Relaxed point defects in ScPtAl (Pnma)

Each is one defect in a periodic cell, named by the atoms that it adds and removes. Nearby atoms may have rearranged, and its site needn't be the most stable one. Unless it was free, the lattice is the bulk crystal's, which may come from another functional.

One Sc vacancy (Al16Pt16Sc15), relaxed in r2SCANh:
47
Lattice="-6.4246 0 7.5207 -6.4246 0 -7.5207 6.4246 -8.632 0" pbc="T T T"
Pt -1.75 -5.352 -6.636
Sc -3.023 -3.251 -5.117
Pt -4.838 -1.118 -4.629
Al -0.899 -5.411 -4.253
Al -7.324 -1.063 -4.253
Al 0.938 -7.553 -3.463
Al -5.478 -3.264 -3.309
Pt -7.945 -3.235 -2.873
Pt -1.521 -3.239 -2.873
Pt -1.474 -7.553 -2.839
Sc -3.387 -5.436 -2.395
Sc -3.375 -1.072 -2.392
Sc -9.812 -1.038 -2.395
Sc -0.193 -5.406 -1.376
Sc -6.618 -1.068 -1.376
Sc -6.617 -5.428 -1.303
Pt -4.746 -7.553 -0.899
Pt 1.641 -7.553 -0.935
Pt -4.759 -3.246 -0.886
Al -2.278 -3.255 -0.466
Al -8.703 -3.219 -0.466
Al -2.281 -7.553 -0.438
Al 4.159 -7.553 -0.416
Al 2.236 -5.408 0.433
Al -4.188 -1.066 0.433
Al -4.192 -5.418 0.463
Al -10.616 -1.056 0.463
Pt -1.696 -5.392 0.894
Pt -8.121 -1.082 0.894
Pt -1.75 -1.122 0.885
Sc 0.186 -7.553 1.352
Sc -6.257 -3.225 1.362
Sc 0.168 -3.249 1.362
Sc -3.036 -7.553 2.416
Sc 3.493 -7.553 2.412
Sc -3.023 -3.223 2.404
Pt -4.838 -5.356 2.892
Pt 1.544 -5.413 2.869
Pt -4.881 -1.061 2.869
Al -0.944 -5.404 3.324
Al -7.368 -1.07 3.324
Al 0.956 -7.553 4.217
Al -5.478 -3.21 4.212
Pt -1.513 -7.553 4.68
Sc -3.375 -5.402 5.129
Sc -6.617 -1.046 6.218
Pt -4.759 -3.228 6.635

One Pt vacancy (Al16Pt15Sc16), relaxed in r2SCANh:
47
Lattice="-6.4246 0 7.5207 -6.4246 0 -7.5207 6.4246 -8.632 0" pbc="T T T"
Pt -1.758 -5.406 -6.666
Sc 0.145 -7.553 -6.183
Sc -3.051 -3.211 -5.131
Pt -4.885 -1.063 -4.59
Al -0.983 -5.413 -4.256
Al -7.408 -1.061 -4.256
Al 0.941 -7.553 -3.291
Al -5.477 -3.252 -3.318
Pt -1.507 -7.553 -2.858
Pt -7.96 -3.228 -2.89
Pt -1.536 -3.246 -2.89
Sc -3.413 -5.409 -2.406
Sc -9.838 -1.065 -2.406
Sc -3.357 -1.118 -2.379
Sc -6.629 -5.412 -1.357
Sc -0.223 -5.366 -1.413
Sc -6.648 -1.108 -1.413
Pt -4.746 -7.553 -0.886
Pt -4.764 -3.262 -0.889
Al -2.238 -7.553 -0.453
Al 3.98 -7.553 -0.472
Al -2.27 -3.258 -0.457
Al -8.695 -3.216 -0.457
Al 2.202 -5.357 0.44
Al -4.223 -1.117 0.44
Al -4.152 -5.411 0.482
Al -10.577 -1.063 0.482
Pt -1.637 -5.405 0.868
Pt -8.061 -1.069 0.868
Pt -1.758 -1.068 0.855
Sc 0.16 -7.553 1.376
Sc -6.272 -3.279 1.364
Sc 0.153 -3.195 1.364
Sc -3.039 -7.553 2.419
Sc 3.376 -7.553 2.41
Sc -3.051 -3.263 2.389
Pt 1.524 -5.396 2.85
Pt -4.901 -1.078 2.85
Pt -4.885 -5.41 2.931
Al -0.96 -5.398 3.306
Al -7.385 -1.076 3.306
Al 0.924 -7.553 4.21
Al -5.477 -3.222 4.202
Pt -1.577 -7.553 4.662
Sc -3.357 -5.356 5.142
Sc -6.629 -1.062 6.164
Pt -4.764 -3.212 6.632

One Al vacancy (Al15Pt16Sc16), relaxed in r2SCANh:
47
Lattice="-6.4246 0 7.5207 -6.4246 0 -7.5207 6.4246 -8.632 0" pbc="T T T"
Pt -1.719 -5.394 -6.617
Sc 0.162 -7.553 -5.952
Sc -3.051 -3.199 -5.113
Pt -4.891 -1.116 -4.657
Al -0.941 -5.334 -4.205
Al -7.365 -1.14 -4.205
Al -5.5 -3.274 -3.285
Pt -1.244 -7.553 -2.947
Pt -1.565 -3.202 -2.873
Sc -3.353 -5.466 -2.414
Sc -9.777 -1.008 -2.414
Sc -3.413 -1.032 -2.4
Sc -0.172 -5.409 -1.384
Sc -6.597 -1.065 -1.384
Sc -6.623 -5.432 -1.327
Pt -4.768 -7.553 -0.858
Pt 1.618 -7.553 -0.866
Pt -4.748 -3.277 -0.877
Al -2.209 -7.553 -0.522
Al -8.697 -3.233 -0.454
Al -2.273 -3.241 -0.454
Al 4.139 -7.553 -0.439
Al -4.155 -5.444 0.444
Al 2.248 -5.377 0.434
Al -4.177 -1.097 0.434
Al -10.58 -1.03 0.444
Pt -1.672 -5.402 0.867
Pt -8.096 -1.072 0.867
Pt -1.719 -1.08 0.904
Sc -6.265 -3.235 1.346
Sc 0.159 -3.239 1.346
Sc 0.181 -7.553 1.354
Sc -3.048 -7.553 2.397
Sc 3.456 -7.553 2.449
Sc -3.051 -3.275 2.407
Pt -4.891 -5.358 2.863
Pt 1.557 -5.397 2.864
Pt -4.868 -1.076 2.864
Al -0.943 -5.414 3.305
Al -7.368 -1.06 3.305
Al 0.955 -7.553 4.224
Al -5.5 -3.2 4.235
Pt -1.545 -7.553 4.649
Pt -1.565 -3.272 4.647
Sc -3.413 -5.442 5.12
Sc -6.623 -1.042 6.194
Pt -4.748 -3.197 6.644
